Relaxed structures from a DFT study of these cases:
- Ti on In's site near the interface of amorphous Al2O3 on amorphous In3GaZn2O8
- Ti on In's site with added H near the interface of amorphous Al2O3 on amorphous In3GaZn2O8

They can include metastable forms and reference structures, such as a clean host or a free molecule. Learned potentials proposed many of the starting structures, and made any amorphous part.

A periodic cell (Al52Ga10In29O158TiZn20, net moment 1 μB), relaxed in HSE06:
270
Lattice="11 0 0 0 11 0 0 0 26.1985" pbc="T T T"
O 7.541 9.473 0.233
O 0.333 10.06 0.197
In 8.236 3.537 0.4
O 5.528 7.186 0.589
In 2.588 3.767 0.653
Zn 6.938 0.233 0.803
Zn 3.598 0.35 0.774
O 9.242 5.183 1.017
Ga 5.741 5.309 1.041
O 5.994 3.203 1.123
In 3.466 7.478 1.1
O 1.311 7.712 1.133
In 9.382 9.091 1.079
O 3.871 5.236 1.409
In 0.107 6.006 1.427
Zn 0.062 2.444 1.605
O 9.192 2.276 1.704
O 3.268 9.68 1.743
O 3.294 2.052 1.907
Zn 1.332 9.712 1.952
O 1.048 4.004 2.273
O 5.852 0.149 2.417
O 9.457 7.501 2.41
O 0.866 0.817 2.549
O 8.852 10.518 2.559
O 6.526 5.678 2.746
Zn 8.463 5.745 2.719
In 5.359 2.146 2.764
O 3.909 7.277 3.155
Zn 4.128 5.192 3.422
Ga 10.329 0.116 3.466
Ga 2.339 1.564 3.472
Zn 8.881 2.735 3.537
O 0.566 6.519 3.62
O 0.239 9.462 3.63
In 4.25 9.458 3.591
O 7.167 1.989 3.937
O 9.437 4.519 4.028
Ga 10.196 7.748 4.122
In 7.249 10.722 4.138
O 4.729 3.518 4.165
O 6.134 8.947 4.179
O 3.49 0.356 4.29
In 0.644 4.454 4.325
Zn 2.311 7.118 4.303
O 10.04 1.488 4.601
In 6.42 6.923 4.591
O 2.668 5.287 4.841
O 1.767 2.602 4.889
O 8.533 7.161 5.013
O 2.931 8.715 5.239
Zn 1.172 9.515 5.382
In 6.3 2.922 5.598
O 8.76 10.202 5.63
O 6.834 5.028 5.707
O 6.284 0.533 5.936
O 10.824 8.132 5.905
Zn 4.276 0.568 6.043
In 8.946 5.016 6.06
In 3.097 3.926 6.25
O 0.096 4.884 6.304
O 5.191 6.997 6.308
In 9.16 1.087 6.471
Zn 1.173 1.603 6.526
O 4.514 2.448 6.63
O 8.097 2.972 6.757
In 8.852 8.435 6.846
O 1.18 10.671 6.88
Zn 0.358 6.605 7.083
In 3.86 8.277 7.132
Zn 5.837 5.503 7.349
O 10.609 2.028 7.504
O 4.323 10.33 7.624
O 9.319 6.456 7.655
O 2.12 2.844 7.767
O 1.771 7.778 7.902
In 6.444 10.817 7.908
O 7.169 8.839 8.046
O 4.147 4.757 8.142
Ga 0.915 9.479 8.225
O 8.341 0.6 8.389
In 4.004 2.584 8.72
O 10.166 9.172 8.821
O 5.926 1.679 8.948
In 7.754 2.787 8.854
O 6.787 4.852 8.983
In 0.357 3.049 9.097
O 4.35 8.068 9.233
Zn 8.615 5.611 9.253
O 9.424 3.861 9.706
O 1.827 9.703 9.829
In 3.954 10.159 9.813
Zn 2.272 7.574 9.876
In 6.498 8.165 9.89
O 3.26 1.115 10.026
In 4.805 5.257 10.112
In 9.26 0.085 10.164
O 10.831 1.371 10.371
O 1.81 3.784 10.395
O 8.448 7.207 10.431
Ga 10.115 8.055 10.355
O 5.987 10.136 10.5
Zn 1.476 0.477 10.643
O 4.61 3.292 10.743
O 0.519 6.934 10.652
O 7.946 1.688 10.889
Zn 5.946 1.721 10.958
O 3.236 6.438 11.196
O 5.866 6.614 11.279
O 9.845 9.525 11.536
Ga 2.96 2.775 11.559
In 9.235 2.963 11.842
In 1.406 5.334 11.848
O 3.574 9.286 11.971
Zn 7.778 6.388 12.15
O 2.089 1.295 12.327
Ti 4.37 7.601 12.345
O 10.85 3.978 12.437
O 7.95 4.536 12.618
Zn 5.709 10.343 12.62
O 5.311 1.199 12.703
O 2.865 4.099 12.846
O 5.936 8.449 12.884
O 10.016 1.415 13.323
Ga 9.892 8.978 13.307
O 8.597 7.647 13.463
Ga 0.83 1.463 13.614
In 2.374 9.511 13.604
O 0.612 8.368 13.742
O 3.625 7.355 13.916
O 0.854 5.68 13.99
Ga 5.893 2.015 14.215
Al 10.955 4.208 14.159
O 5.679 3.862 14.253
Al 7.518 4.188 14.289
Zn 3.874 4.506 14.325
O 7.696 2.396 14.483
In 7.083 8.486 14.633
O 6.433 10.464 14.64
O 1.321 10.967 14.588
O 0.941 2.887 14.761
O 9.443 9.928 14.842
Al 0.703 7.074 14.956
O 9.446 4.47 15.051
In 9.146 1.073 15.218
O 7.278 5.673 15.371
O 3.03 9.296 15.596
O 5.252 1.536 15.933
O 4.055 5.731 15.922
O 10.169 7.237 15.855
Al 3.657 7.581 15.855
Al 8.961 5.929 15.973
O 5.61 7.645 15.968
O 1.938 6.847 16.153
Al 6.178 0.04 16.272
O 3.008 3.499 16.309
Al 9.753 8.953 16.314
Al 1.84 10.486 16.267
Al 5.771 5.815 16.411
Al 1.236 2.627 16.524
O 8.066 8.466 16.633
O 10.394 2.047 16.7
Al 2.379 5.162 16.694
O 7.845 0.385 16.799
O 2.06 1.112 16.873
O 0.299 9.678 16.927
Al 4.541 2.839 16.956
O 0.645 4.314 17.038
O 5.741 4.15 17.235
Al 9.782 3.565 17.395
O 5.493 9.825 17.363
Al 6.531 8.252 17.502
O 8.887 5.143 17.553
O 8.048 2.87 17.842
O 3.831 7.747 17.846
O 6.615 6.39 17.972
Al 7.264 4.432 18.13
O 2.6 10.222 18.156
Al 4.101 9.391 18.349
Al 7.917 1.214 18.351
O 2.532 5.311 18.444
O 4.206 2.01 18.454
Al 2.539 1.119 18.701
Al 0.833 9.612 18.663
O 1.431 2.575 18.775
Al 2.7 6.963 18.954
Al 1.09 4.376 19.072
O 6.466 0.598 19.164
O 10.208 3.495 19.185
O 1.319 7.999 19.16
O 6.793 8.538 19.249
O 10.149 9.101 19.267
O 9.338 0.88 19.358
O 0.026 5.763 19.439
O 0.813 0.21 19.529
Al 10.893 1.85 19.517
Al 7.195 6.805 19.698
O 7.487 4.751 19.877
Al 9.423 5.05 19.944
Al 10.649 7.446 19.906
Al 5.069 1.546 19.969
O 8.909 6.82 20.02
O 4.512 9.371 20.131
Al 6.36 10.001 20.294
Al 9.466 10.356 20.26
O 3.337 0.876 20.388
O 3.422 6.79 20.547
O 1.82 4.323 20.891
O 5.914 6.401 20.877
O 5.898 2.844 20.967
O 7.957 10.222 21.059
O 0.446 1.907 21.25
Al 6.113 4.646 21.329
Al 4.811 7.776 21.305
Al 0.951 0.198 21.45
O 5.55 0.38 21.378
O 2.06 9.826 21.534
Al 3.776 10.487 21.48
O 9.819 4.652 21.623
Al 2.921 5.507 21.639
O 0.129 7.443 21.617
O 10.405 10.42 21.722
O 6.148 8.812 21.949
Al 1.348 3.111 22.081
O 4.337 4.582 22.205
Al 6.494 1.689 22.309
Al 1.674 8.167 22.387
Al 0.083 5.771 22.515
O 3.6 8.29 22.575
O 8.15 2.313 22.691
Al 7.528 9.599 22.652
O 7.156 4.868 22.831
O 1.861 6.316 22.791
O 2.733 2.428 23.005
Al 8.801 4.127 22.977
O 0.609 4.059 23.323
O 3.953 10.931 23.281
O 0.997 0.421 23.415
Al 10.428 10.016 23.421
O 6.991 0.099 23.544
Al 4.119 3.405 23.512
O 8.952 8.923 23.456
O 5.559 2.39 23.681
O 9.775 5.906 23.745
Al 2.622 0.869 23.872
O 0.712 8.813 23.851
O 4.972 6.456 24.05
Al 6.515 5.782 24.229
Al 4.103 7.917 24.209
Al 8.55 1.55 24.264
Al 5.382 10.817 24.334
Al 9.208 7.401 24.402
O 9.815 0.338 24.55
O 9.327 3.374 24.596
O 7.511 7.142 24.816
O 5.346 9.113 24.797
Al 0.064 3.831 24.962
O 3.993 3.394 25.292
O 2.779 8.049 25.342
Al 0.512 0.594 25.359
O 2.328 0.609 25.543
O 7.445 1.802 25.638
Al 5.666 2.579 25.584
O 6.579 4.649 25.581
Al 0.977 8.408 25.618
O 5.168 0.766 25.819
O 0.427 2.312 25.843
O 10.217 7.786 25.782
Al 6.506 8.229 25.807
O 1.009 4.924 25.969

A periodic cell (Al52Ga10HIn29O158TiZn20, charge +2), relaxed in r2SCAN:
271
Lattice="11 0 0 0 11 0 0 0 26.1985" pbc="T T T"
O 0.328 10.078 0.219
O 7.521 9.476 0.27
In 8.254 3.524 0.371
In 2.548 3.759 0.641
O 5.545 7.157 0.625
Zn 6.884 0.228 0.821
Zn 3.574 0.356 0.777
O 9.221 5.199 1.008
Ga 5.732 5.273 1.044
In 3.473 7.468 1.102
In 9.382 9.121 1.095
O 5.972 3.208 1.16
O 1.32 7.742 1.177
O 3.854 5.221 1.429
In 0.086 6.044 1.41
Zn 0.034 2.463 1.62
O 9.166 2.27 1.733
O 3.267 9.69 1.75
O 3.299 2.044 1.949
Zn 1.329 9.726 1.961
O 1.026 4.019 2.281
O 9.439 7.518 2.45
O 5.822 0.144 2.474
O 0.847 0.819 2.551
O 8.85 10.531 2.6
Zn 8.456 5.75 2.697
In 5.344 2.164 2.809
O 6.521 5.633 2.775
O 3.939 7.282 3.173
Zn 4.123 5.205 3.413
Ga 10.325 0.139 3.5
Ga 2.321 1.535 3.48
Zn 8.849 2.77 3.543
In 4.29 9.469 3.573
O 0.557 6.545 3.663
O 0.252 9.479 3.674
O 7.159 1.98 4.003
O 9.428 4.544 4.034
Ga 10.208 7.785 4.154
O 6.174 8.924 4.16
In 7.257 10.713 4.156
O 4.698 3.542 4.253
In 0.634 4.464 4.332
Zn 2.306 7.143 4.27
O 3.408 0.294 4.356
O 10.052 1.547 4.612
In 6.44 6.911 4.565
O 2.658 5.319 4.829
O 1.762 2.596 4.889
O 8.565 7.182 5.076
O 2.989 8.667 5.285
Zn 1.258 9.539 5.363
O 8.809 10.222 5.62
In 6.29 2.885 5.672
O 6.837 5.015 5.698
O 6.224 0.436 5.982
O 10.889 8.174 5.978
Zn 4.227 0.445 6.105
In 3.173 3.876 6.131
In 8.947 5.068 6.062
O 0.082 4.865 6.35
O 5.371 7.087 6.396
In 9.172 1.118 6.468
Zn 1.222 1.597 6.527
O 4.482 2.33 6.644
O 8.13 3.003 6.785
In 8.879 8.478 6.871
O 1.406 10.663 6.892
Zn 0.385 6.604 7.078
In 3.88 8.168 7.168
Zn 5.921 5.524 7.356
O 10.687 1.81 7.613
O 2.105 2.928 7.72
O 9.364 6.507 7.707
O 4.317 10.156 7.779
O 4.182 4.793 8.018
O 1.864 7.766 7.994
In 6.422 10.835 7.999
O 7.329 8.938 8.197
Ga 0.981 9.505 8.213
O 8.326 0.657 8.368
In 3.977 2.681 8.711
O 10.229 9.224 8.833
O 5.908 1.768 8.917
In 7.756 2.823 8.885
In 0.38 3.107 9.046
O 6.799 4.911 9.032
Zn 8.642 5.624 9.255
O 4.8 7.591 9.571
O 9.457 3.889 9.678
O 1.841 9.695 9.887
In 3.92 10.231 9.918
O 3.205 1.188 10.003
In 4.799 5.41 10.002
Zn 2.068 7.597 9.981
In 9.308 0.117 10.083
In 6.669 8.366 10.089
Ga 10.052 8.079 10.348
O 10.816 1.454 10.442
O 1.828 3.821 10.377
O 5.967 10.353 10.36
O 8.393 7.18 10.498
Zn 1.449 0.546 10.658
O 4.612 3.396 10.691
O 0.372 6.883 10.652
Zn 5.943 1.735 10.915
O 7.946 1.68 10.858
O 3.085 6.545 11.238
Ga 2.997 2.804 11.543
O 9.766 9.549 11.503
In 9.309 2.872 11.827
In 1.377 5.309 11.878
O 5.694 5.946 11.971
O 3.706 9.39 11.993
Zn 7.943 6.287 12.224
O 2.127 1.304 12.338
Ti 4.377 7.519 12.291
O 6.126 8.402 12.388
O 10.883 3.934 12.462
H 5.607 5.108 12.479
O 5.297 1.216 12.648
O 8.025 4.45 12.594
Zn 5.628 10.328 12.623
O 2.898 4.112 12.844
O 10.028 1.367 13.307
Ga 9.919 9.026 13.29
O 8.667 7.628 13.444
Ga 0.843 1.48 13.614
In 2.408 9.587 13.575
O 0.645 8.39 13.667
O 3.735 7.457 13.892
O 0.846 5.693 13.982
Ga 5.875 2.07 14.142
O 5.693 3.919 14.108
Al 10.955 4.213 14.185
Al 7.582 4.174 14.284
Zn 3.82 4.42 14.407
O 7.681 2.378 14.476
In 7.06 8.377 14.523
O 6.297 10.306 14.55
O 1.29 10.973 14.585
O 0.944 2.89 14.768
O 9.425 9.928 14.822
Al 0.708 7.113 14.922
O 9.422 4.479 15.029
In 9.158 1.068 15.219
O 7.277 5.709 15.3
O 3.035 9.32 15.571
O 5.226 1.523 15.838
O 10.183 7.248 15.829
O 4.048 5.752 15.891
Al 3.663 7.612 15.87
O 5.608 7.653 15.916
Al 8.953 5.96 15.968
O 1.945 6.881 16.114
Al 6.124 10.996 16.175
O 3.024 3.516 16.264
Al 9.739 8.954 16.305
Al 1.836 10.49 16.266
Al 5.769 5.817 16.372
Al 1.229 2.628 16.54
O 8.056 8.424 16.574
O 7.785 0.357 16.73
O 10.389 2.045 16.698
Al 2.357 5.184 16.675
O 2.079 1.121 16.849
Al 4.542 2.813 16.922
O 0.286 9.687 16.91
O 0.636 4.331 16.998
O 5.753 4.13 17.149
O 5.475 9.822 17.326
Al 9.759 3.559 17.398
O 8.858 5.134 17.521
Al 6.531 8.259 17.471
O 8.029 2.842 17.814
O 3.833 7.753 17.828
O 6.588 6.388 17.94
Al 7.246 4.408 18.112
O 2.593 10.216 18.136
Al 7.887 1.175 18.309
O 4.211 1.999 18.422
O 2.526 5.317 18.422
Al 4.103 9.399 18.351
Al 2.531 1.112 18.69
O 1.417 2.579 18.73
Al 0.819 9.606 18.653
Al 2.704 6.966 18.95
Al 1.095 4.38 19.084
O 1.313 7.992 19.145
O 6.452 0.573 19.158
O 10.187 3.488 19.178
O 6.797 8.545 19.221
O 9.319 0.852 19.318
O 10.135 9.093 19.253
O 0.013 5.752 19.44
O 0.812 0.211 19.51
Al 10.872 1.838 19.497
Al 7.183 6.806 19.677
O 7.472 4.739 19.855
Al 10.64 7.439 19.904
Al 5.062 1.539 19.953
Al 9.409 5.04 19.962
O 8.895 6.813 20.015
O 4.51 9.365 20.131
Al 6.359 9.992 20.297
Al 9.447 10.342 20.255
O 3.337 0.874 20.371
O 3.415 6.787 20.543
O 1.826 4.308 20.875
O 5.907 6.401 20.861
O 5.881 2.843 20.951
O 7.948 10.216 21.075
O 0.433 1.906 21.231
Al 6.096 4.647 21.318
Al 4.803 7.77 21.309
Al 0.938 0.196 21.443
O 5.54 0.374 21.387
O 2.055 9.829 21.534
Al 3.771 10.489 21.486
O 9.796 4.648 21.644
Al 2.915 5.501 21.636
O 0.121 7.441 21.617
O 10.396 10.41 21.716
O 6.143 8.799 21.96
Al 1.347 3.098 22.074
O 4.334 4.582 22.205
Al 6.461 1.694 22.293
Al 1.668 8.162 22.391
Al 0.079 5.769 22.536
O 3.595 8.283 22.583
O 8.13 2.268 22.682
Al 7.53 9.574 22.667
O 7.15 4.846 22.822
O 1.861 6.31 22.793
O 2.736 2.411 22.991
Al 8.765 4.041 22.954
O 0.62 4.049 23.319
O 3.947 10.917 23.301
O 0.978 0.423 23.422
Al 10.431 10.013 23.424
Al 4.106 3.405 23.515
O 8.956 8.908 23.479
O 7.004 0.082 23.586
O 5.551 2.386 23.688
O 9.838 5.909 23.81
Al 2.61 0.862 23.878
O 0.713 8.809 23.865
O 4.973 6.438 24.075
Al 6.522 5.761 24.23
Al 4.101 7.902 24.214
Al 8.467 1.448 24.256
Al 9.223 7.39 24.436
Al 5.373 10.799 24.36
O 9.798 0.319 24.571
O 9.301 3.367 24.587
O 7.521 7.115 24.845
O 5.344 9.093 24.822
Al 0.029 3.877 24.948
O 3.975 3.39 25.302
Al 0.486 0.624 25.372
O 2.776 8.044 25.355
O 2.308 0.64 25.56
Al 5.656 2.592 25.596
O 6.559 4.6 25.572
Al 0.982 8.417 25.633
O 7.422 1.783 25.665
O 5.153 0.762 25.846
O 10.226 7.78 25.833
Al 6.512 8.208 25.829
O 0.41 2.353 25.863
O 0.993 4.964 25.965

A periodic cell (Al52Ga10HIn29O158TiZn20, charge +2), relaxed in r2SCAN:
271
Lattice="11 0 0 0 11 0 0 0 26.1985" pbc="T T T"
O 0.355 10.129 0.211
In 8.306 3.509 0.31
O 7.518 9.456 0.266
In 2.534 3.763 0.613
O 5.573 7.111 0.611
Zn 3.551 0.393 0.772
Zn 6.873 0.199 0.858
O 9.243 5.198 0.995
Ga 5.735 5.229 1.059
In 3.498 7.456 1.092
In 9.381 9.154 1.118
O 5.963 3.184 1.172
O 1.347 7.776 1.2
O 3.852 5.211 1.429
In 0.093 6.077 1.415
Zn 0.029 2.514 1.585
O 9.164 2.285 1.736
O 3.266 9.715 1.722
O 3.289 2.069 1.945
Zn 1.329 9.762 1.96
O 1.029 4.036 2.291
O 5.81 0.134 2.502
O 0.841 0.855 2.547
O 9.388 7.535 2.459
O 8.805 10.575 2.587
Zn 8.445 5.745 2.672
In 5.319 2.163 2.831
O 6.516 5.622 2.79
O 3.962 7.291 3.16
Zn 4.103 5.209 3.414
Ga 10.299 0.191 3.458
Ga 2.311 1.577 3.48
Zn 8.816 2.794 3.535
In 4.301 9.526 3.525
O 0.519 6.557 3.642
O 0.191 9.509 3.643
O 7.136 1.992 4.017
O 9.403 4.561 4.038
Zn 2.276 7.161 4.171
Ga 10.162 7.793 4.151
O 6.139 8.941 4.222
In 7.245 10.723 4.193
O 3.463 0.373 4.332
O 4.682 3.562 4.266
In 0.615 4.474 4.331
O 10.024 1.567 4.607
In 6.411 6.914 4.571
O 2.639 5.361 4.843
O 1.753 2.618 4.904
O 8.53 7.194 5.095
O 2.899 8.74 5.143
Zn 1.157 9.584 5.341
O 8.796 10.228 5.639
In 6.285 2.913 5.688
O 6.81 5.043 5.738
O 6.223 0.461 6.011
O 10.863 8.178 5.96
Zn 4.236 0.496 6.105
In 3.159 3.913 6.147
In 8.93 5.081 6.069
O 0.068 4.873 6.341
O 5.3 7.093 6.404
In 9.172 1.133 6.472
Zn 1.236 1.604 6.539
O 4.476 2.374 6.661
O 8.136 3.022 6.791
In 8.863 8.481 6.888
O 1.431 10.656 6.888
In 3.78 8.248 6.971
Zn 0.374 6.611 7.064
Zn 5.884 5.55 7.392
O 10.701 1.78 7.63
O 2.104 2.946 7.728
O 9.368 6.513 7.714
O 4.311 10.13 7.765
O 1.875 7.775 7.958
In 6.422 10.827 8.018
O 4.178 4.82 8.095
O 7.325 8.922 8.234
Ga 0.996 9.514 8.225
O 8.329 0.654 8.364
In 3.973 2.696 8.739
O 10.244 9.225 8.837
O 5.915 1.784 8.905
In 7.76 2.825 8.895
O 6.816 4.922 9.049
In 0.388 3.087 9.067
Zn 8.666 5.622 9.269
O 9.469 3.876 9.685
Zn 2.096 7.543 9.949
O 1.857 9.659 9.893
In 3.942 10.182 9.923
O 3.23 1.15 9.989
O 4.891 7.595 9.972
In 9.332 0.108 10.067
In 4.872 5.38 10.084
In 6.765 8.423 10.188
O 5.991 10.4 10.333
O 1.848 3.781 10.396
Ga 10.093 8.069 10.355
O 10.842 1.429 10.454
O 8.443 7.163 10.53
O 0.393 6.846 10.613
Zn 1.484 0.528 10.665
O 4.634 3.362 10.724
Zn 5.96 1.65 10.903
O 7.968 1.657 10.857
O 3.064 6.517 11.265
O 9.78 9.536 11.507
Ga 3.023 2.783 11.572
In 9.322 2.841 11.842
In 1.39 5.284 11.886
O 3.739 9.418 12.002
O 5.726 5.923 12.068
Ti 4.422 7.515 12.231
O 2.148 1.286 12.347
Zn 7.993 6.258 12.251
O 6.176 8.438 12.434
O 10.895 3.911 12.467
O 8.051 4.422 12.613
H 5.645 5.108 12.616
O 5.307 1.213 12.664
Zn 5.589 10.326 12.698
O 2.901 4.086 12.87
O 10.046 1.349 13.326
Ga 9.933 9.016 13.296
O 8.696 7.607 13.468
Ga 0.866 1.452 13.626
In 2.434 9.532 13.585
O 0.654 8.364 13.669
O 3.761 7.481 13.861
O 0.852 5.667 13.992
O 5.715 3.911 14.126
Ga 5.892 2.061 14.156
Al 10.965 4.186 14.192
Al 7.607 4.155 14.304
Zn 3.841 4.42 14.409
O 7.698 2.361 14.498
In 7.072 8.371 14.523
O 6.312 10.305 14.585
O 1.31 10.938 14.582
O 0.945 2.862 14.788
O 9.44 9.915 14.831
Al 0.715 7.09 14.925
O 9.438 4.46 15.045
In 9.175 1.052 15.239
O 7.294 5.69 15.317
O 3.055 9.307 15.589
O 10.202 7.23 15.846
Al 3.684 7.598 15.848
O 5.241 1.52 15.856
O 4.066 5.74 15.886
O 5.625 7.64 15.923
Al 8.968 5.945 15.981
O 1.963 6.865 16.107
Al 6.138 10.993 16.201
O 3.028 3.504 16.28
Al 9.752 8.936 16.311
Al 1.846 10.47 16.268
Al 5.785 5.805 16.381
Al 1.236 2.612 16.561
O 8.071 8.409 16.583
O 10.396 2.029 16.731
Al 2.369 5.173 16.676
O 7.801 0.345 16.754
O 2.083 1.099 16.856
Al 4.549 2.805 16.934
O 0.295 9.672 16.921
O 0.64 4.317 17.024
O 5.759 4.121 17.17
O 5.489 9.812 17.344
Al 9.769 3.549 17.424
O 8.87 5.122 17.535
Al 6.545 8.249 17.477
O 8.038 2.83 17.837
O 3.849 7.737 17.827
O 6.604 6.375 17.952
Al 7.259 4.399 18.125
O 2.601 10.196 18.151
Al 7.899 1.163 18.33
O 4.213 1.976 18.426
O 2.534 5.307 18.423
Al 4.113 9.38 18.355
Al 2.535 1.086 18.696
O 1.424 2.561 18.735
Al 0.829 9.588 18.663
Al 2.719 6.955 18.946
Al 1.107 4.366 19.087
O 6.464 0.554 19.181
O 10.191 3.475 19.212
O 1.322 7.972 19.152
O 6.819 8.534 19.229
O 9.325 0.838 19.344
O 10.149 9.077 19.274
O 0.82 0.196 19.521
Al 10.881 1.823 19.506
O 0.025 5.729 19.487
Al 7.201 6.797 19.682
Al 5.059 1.508 19.948
O 7.487 4.718 19.873
Al 10.655 7.424 19.926
Al 9.419 5.027 20.009
O 8.908 6.799 20.04
O 4.526 9.346 20.138
Al 6.374 9.968 20.313
Al 9.457 10.325 20.275
O 3.349 0.842 20.377
O 3.442 6.772 20.533
O 5.88 2.824 20.934
O 1.855 4.285 20.863
O 5.924 6.385 20.861
O 7.961 10.191 21.1
O 0.442 1.897 21.24
Al 6.096 4.634 21.307
Al 4.818 7.751 21.305
O 5.545 0.346 21.41
Al 0.945 0.186 21.452
O 2.057 9.815 21.547
Al 3.775 10.453 21.505
Al 2.941 5.482 21.618
O 0.138 7.427 21.637
O 9.762 4.663 21.721
O 10.408 10.397 21.734
O 6.164 8.763 21.96
Al 1.379 3.083 22.07
O 4.353 4.56 22.194
Al 6.421 1.691 22.267
Al 1.688 8.151 22.403
Al 0.137 5.762 22.561
O 3.623 8.289 22.579
O 8.114 2.148 22.692
Al 7.558 9.501 22.675
O 7.148 4.778 22.814
O 1.92 6.313 22.778
Al 8.708 3.877 22.908
O 2.77 2.385 22.966
O 0.688 4.06 23.302
O 3.945 10.891 23.329
O 0.981 0.419 23.435
Al 10.465 9.996 23.441
Al 4.12 3.39 23.513
O 8.997 8.867 23.489
O 7.018 10.982 23.642
O 5.56 2.356 23.687
Al 2.615 0.864 23.885
O 0.745 8.8 23.883
O 10.121 5.957 23.987
O 5.014 6.415 24.05
Al 8.341 1.226 24.242
Al 6.552 5.714 24.228
Al 4.117 7.862 24.208
Al 5.363 10.748 24.391
Al 9.295 7.377 24.486
O 9.791 0.289 24.575
O 9.281 3.496 24.556
O 7.575 7.064 24.835
O 5.359 9.043 24.829
Al 10.979 4.08 24.902
O 3.989 3.386 25.294
Al 0.466 0.705 25.366
O 2.798 8.027 25.355
O 2.292 0.749 25.571
Al 5.663 2.582 25.609
O 6.562 4.555 25.571
O 7.427 1.751 25.668
Al 1.007 8.445 25.656
O 0.351 2.452 25.823
Al 6.544 8.16 25.819
O 5.155 0.741 25.856
O 10.242 7.834 25.897
O 1.036 5.03 25.981
